Relaxed point defects in GeIn3Li3Se4Te4 (P-4)

Each is one defect in a periodic cell, named by the atoms that it adds and removes. Nearby atoms may have rearranged, and its site needn't be the most stable one. Unless it was free, the lattice is the bulk crystal's, which may come from another functional.

One Se vacancy (Ge4In12Li12Se15Te16, charge +2), loosely relaxed in r2SCAN+rVV10:
59
Lattice="-12.6328 0 0 0 -12.6328 0 -6.3164 -6.3164 11.171" pbc="T T T"
Ge -6.384 -12.561 0.018
Se -1.79 -1.967 0.774
Se -4.869 -4.693 0.931
Se -7.753 -7.89 1.036
Se -11.171 -4.864 0.993
Se -7.739 -1.593 1.021
Se -4.931 -11.045 1.094
Se -1.384 -8.013 1.087
Li -9.5 -12.619 1.83
Li -2.898 -12.463 1.78
Li -3.218 -6.364 1.973
Li -9.317 -6.227 2.109
In -12.732 -3.233 2.371
In -6.203 -3.106 2.53
In -6.35 -9.443 2.603
In -12.793 -8.886 3.163
Te -11.104 -14.02 3.682
Te -4.465 -14.015 3.843
Te -14.296 -4.956 3.888
Te -8.045 -11.164 3.998
Te -14.197 -11.09 3.983
Te -4.659 -7.754 4.001
Te -7.906 -4.777 3.971
Te -10.696 -7.569 4.261
In -9.534 -15.629 5.378
Li -6.237 -12.652 5.495
In -3.108 -3.178 5.489
Li -12.546 -12.611 5.583
Li -6.304 -6.303 5.641
In -3.205 -9.469 5.657
Li -12.656 -6.198 5.716
In -9.389 -9.567 5.83
Te -14.075 -14.295 7.134
Te -7.797 -14.286 7.088
Te -11.321 -4.304 7.122
Te -4.824 -4.634 7.164
Te -4.922 -10.955 7.255
Te -14.082 -8.003 7.261
Te -11.201 -10.955 7.352
Te -7.79 -7.782 7.558
In -15.829 -12.745 8.568
In -9.464 -12.707 8.632
In -15.783 -6.284 8.611
In -9.708 -5.929 8.575
Li -6.412 -15.87 8.923
Li -12.792 -15.673 9.2
Li -12.685 -9.465 9.235
Li -17.995 -9.987 9.8
Se -7.737 -11.321 10.047
Se -11.155 -7.565 9.998
Se -17.38 -14.268 10.077
Se -14.257 -11.275 10.094
Se -11.02 -14.102 10.211
Ge -6.968 -7.165 10.214
Se -7.862 -17.611 10.262
Se -14.363 -17.449 10.263
Se -17.299 -7.561 10.462
Ge -18.899 -12.798 11.124
Ge -12.633 -12.634 11.162

One Se vacancy (Ge4In12Li12Se15Te16), relaxed in r2SCAN+rVV10:
59
Lattice="-12.6328 0 0 0 -12.6328 0 -6.3164 -6.3164 11.171" pbc="T T T"
Ge -12.757 -12.087 0.399
Se -7.599 -1.663 0.871
Se -1.471 -1.42 0.924
Se -1.444 -7.951 1.033
Se -4.815 -4.83 1.007
Se -11.254 -4.702 0.972
Se -4.782 -11.1 1.13
Se -7.741 -7.897 1.095
Li -9.508 -12.908 1.718
Li -9.551 -6.345 2.065
Li -3.151 -6.405 2.167
Li -3.229 -12.77 2.276
In -12.717 -9.875 2.273
In -6.276 -3.252 2.494
In -12.723 -3.066 2.456
In -6.313 -9.531 2.568
Te -11.036 -8.101 3.726
Te -10.989 -14.024 3.851
Te -8.035 -11.292 3.855
Te -8.006 -4.904 3.914
Te -14.276 -4.845 3.923
Te -4.765 -14.149 4.046
Te -4.676 -7.807 4.014
Te -14.383 -11.24 4.068
Li -12.606 -6.486 5.417
In -9.458 -9.558 5.543
In -9.477 -3.122 5.467
Li -12.61 -12.643 5.609
Li -6.314 -12.475 5.648
Li -6.357 -6.354 5.608
In -3.17 -3.202 5.574
In -15.811 -9.459 5.69
Te -11.135 -4.742 7.021
Te -7.84 -14.218 7.116
Te -14.127 -14.311 7.191
Te -11.224 -10.922 7.238
Te -7.73 -8.093 7.236
Te -4.859 -4.681 7.214
Te -14.111 -7.932 7.29
Te -4.896 -10.824 7.422
In -9.358 -6.273 8.545
In -15.814 -12.647 8.643
In -9.539 -12.629 8.63
In -15.731 -6.182 8.744
Li -12.523 -15.836 8.859
Li -6.343 -15.685 8.884
Li -12.65 -9.418 9.179
Li -6.268 -9.153 9.751
Se -7.923 -17.309 10.039
Se -10.958 -7.7 10.049
Se -11.058 -14.156 10.116
Se -14.177 -11.253 10.148
Se -7.875 -11.229 10.103
Se -14.051 -17.401 10.175
Se -17.38 -14.131 10.161
Se -17.276 -7.175 10.645
Ge -12.499 -18.921 11.143
Ge -12.613 -12.708 11.167
Ge -6.344 -12.682 11.164

One Se vacancy (Ge4In12Li12Se15Te16, charge -2), relaxed in r2SCAN+rVV10:
59
Lattice="-12.6328 0 0 0 -12.6328 0 -6.3164 -6.3164 11.171" pbc="T T T"
Ge -6.292 -12.623 0.003
Ge -0.02 -6.4 0.006
Ge -6.308 -6.299 0.002
Ge -12.9 -12.475 0.629
Se -1.748 -1.869 0.823
Se -11.222 -4.728 0.945
Se -7.766 -7.851 1.038
Se -4.844 -11.124 1.112
Se -4.841 -4.763 1.061
Se -7.691 -1.572 1.074
Se -1.215 -7.919 1.257
Li -9.747 -12.703 1.583
In -11.748 -9.781 2.005
Li -3.143 -6.459 2.073
Li -3.102 -12.767 2.215
Li -9.505 -6.263 2.167
In -12.829 -3.21 2.402
In -6.36 -9.515 2.531
In -6.243 -3.141 2.59
Te -14.108 -11.06 3.708
Te -11.085 -14.102 3.777
Te -8.13 -11.18 3.877
Te -4.696 -7.829 3.975
Te -10.941 -7.65 4.039
Te -14.322 -4.945 4.002
Te -7.946 -4.846 3.971
Te -4.651 -14.067 4.095
Li -12.693 -12.582 5.448
In -15.682 -9.606 5.436
In -9.575 -3.123 5.459
Li -6.382 -12.488 5.604
In -9.416 -9.317 5.574
In -15.762 -3.217 5.621
Li -12.631 -6.351 5.655
Li -6.316 -6.36 5.651
Te -7.855 -14.276 7.098
Te -11.162 -10.935 7.113
Te -14.067 -14.276 7.192
Te -14.196 -7.989 7.204
Te -11.171 -4.621 7.201
Te -4.831 -10.849 7.256
Te -4.862 -4.659 7.259
Te -7.69 -8.009 7.375
In -15.818 -12.638 8.6
In -9.519 -12.616 8.576
In -9.379 -6.208 8.672
In -15.848 -6.352 8.753
Li -12.647 -9.471 8.943
Li -6.457 -15.786 9.013
Li -12.611 -15.766 9.054
Li -6.195 -9.286 9.566
Se -7.832 -11.273 10.033
Se -11.115 -7.703 10
Se -17.395 -14.133 10.063
Se -14.18 -11.191 10.097
Se -14.188 -17.472 10.17
Se -11.038 -14.066 10.16
Se -7.959 -17.402 10.263
Se -17.317 -7.439 10.564

One Se vacancy (Ge4In12Li12Se15Te16, charge -1, atomic moments summing to 0.6 μB), relaxed in r2SCAN+rVV10:
59
Lattice="-12.6328 0 0 0 -12.6328 0 -6.3164 -6.3164 11.171" pbc="T T T"
Ge -0.061 -6.396 0.016
Ge -12.766 -12.279 0.45
Se -1.576 -1.656 0.823
Se -7.613 -1.635 0.936
Se -4.815 -4.81 1.013
Se -11.257 -4.731 0.955
Se -4.791 -11.119 1.125
Se -7.737 -7.894 1.076
Se -1.393 -7.91 1.185
Li -9.596 -12.861 1.659
Li -9.508 -6.3 2.085
Li -3.133 -12.778 2.216
In -12.329 -9.795 2.241
Li -3.174 -6.401 2.191
In -12.775 -3.133 2.418
In -6.236 -3.203 2.524
In -6.321 -9.542 2.558
Te -11.054 -14.042 3.804
Te -14.283 -11.151 3.935
Te -8.1 -11.238 3.857
Te -10.953 -7.816 3.92
Te -7.972 -4.863 3.921
Te -4.699 -14.1 4.047
Te -4.701 -7.829 4.026
Te -14.294 -4.872 3.97
In -9.524 -3.105 5.432
Li -12.635 -6.41 5.539
Li -12.664 -12.607 5.557
Li -6.346 -12.474 5.611
In -15.782 -9.537 5.621
In -9.429 -9.431 5.572
Li -6.358 -6.347 5.625
In -15.787 -3.191 5.602
Te -7.841 -14.244 7.085
Te -11.152 -4.669 7.078
Te -14.119 -14.282 7.212
Te -11.196 -10.922 7.188
Te -4.844 -4.685 7.226
Te -7.696 -8.05 7.311
Te -14.127 -7.979 7.252
Te -4.901 -10.844 7.382
In -9.532 -12.636 8.591
In -9.357 -6.214 8.574
In -15.854 -12.66 8.66
In -15.758 -6.277 8.734
Li -12.572 -15.805 8.925
Li -6.394 -15.748 8.908
Li -12.656 -9.451 9.116
Li -6.271 -9.209 9.721
Se -11.017 -7.685 9.991
Se -7.926 -17.347 10.123
Se -11.053 -14.132 10.114
Se -7.869 -11.263 10.064
Se -14.197 -11.244 10.149
Se -14.107 -17.435 10.168
Se -17.42 -14.161 10.151
Se -17.259 -7.352 10.561
Ge -12.528 -18.925 11.141
Ge -12.614 -12.685 11.164

One Se vacancy (Ge4In12Li12Se15Te16, charge +1, atomic moments summing to 0.6 μB), relaxed in r2SCAN+rVV10:
59
Lattice="-12.6328 0 0 0 -12.6328 0 -6.3164 -6.3164 11.171" pbc="T T T"
Se -4.841 -4.701 0.929
Se -1.759 -1.904 0.94
Se -7.738 -7.875 1.026
Se -1.504 -7.934 1
Se -11.228 -4.829 0.999
Se -7.673 -1.592 1.006
Se -4.885 -11.032 1.074
Li -9.532 -12.694 1.778
Li -2.886 -12.442 1.818
Li -3.247 -6.33 2.079
Li -9.344 -6.208 2.059
In -12.763 -3.228 2.458
In -6.183 -3.114 2.53
In -6.358 -9.479 2.571
In -12.908 -8.878 3.038
Te -11.063 -14.057 3.739
Te -4.5 -14.028 3.917
Te -8.105 -11.188 3.9
Te -7.893 -4.799 3.95
Te -14.217 -11.086 3.979
Te -4.695 -7.789 4.015
Te -14.313 -4.973 3.979
Te -10.803 -7.565 4.105
In -9.496 -15.673 5.408
Li -6.299 -12.593 5.494
Li -12.567 -12.647 5.57
In -3.181 -3.223 5.562
In -15.84 -9.473 5.676
In -9.414 -9.484 5.69
Li -6.371 -6.369 5.67
Li -12.645 -6.248 5.73
Te -14.095 -14.331 7.147
Te -7.783 -14.275 7.098
Te -11.229 -4.416 7.124
Te -11.21 -10.934 7.233
Te -4.873 -4.699 7.233
Te -4.911 -10.944 7.295
Te -14.106 -7.998 7.292
Te -7.79 -7.971 7.454
In -15.822 -12.748 8.591
In -9.47 -12.626 8.568
In -9.555 -6.039 8.554
In -15.793 -6.305 8.713
Li -6.458 -15.868 8.974
Li -12.686 -15.713 9.123
Li -12.635 -9.481 9.184
Li -17.953 -9.831 9.843
Se -7.739 -11.234 9.977
Se -11.101 -7.601 9.985
Se -17.414 -14.229 10.104
Se -11.019 -14.059 10.135
Se -14.245 -11.255 10.093
Se -14.252 -17.435 10.213
Se -7.891 -17.578 10.311
Ge -6.917 -7.163 10.28
Se -17.175 -7.451 10.68
Ge -6.325 -12.731 11.092
Ge -12.619 -12.625 11.146
Ge -12.627 -18.888 11.162
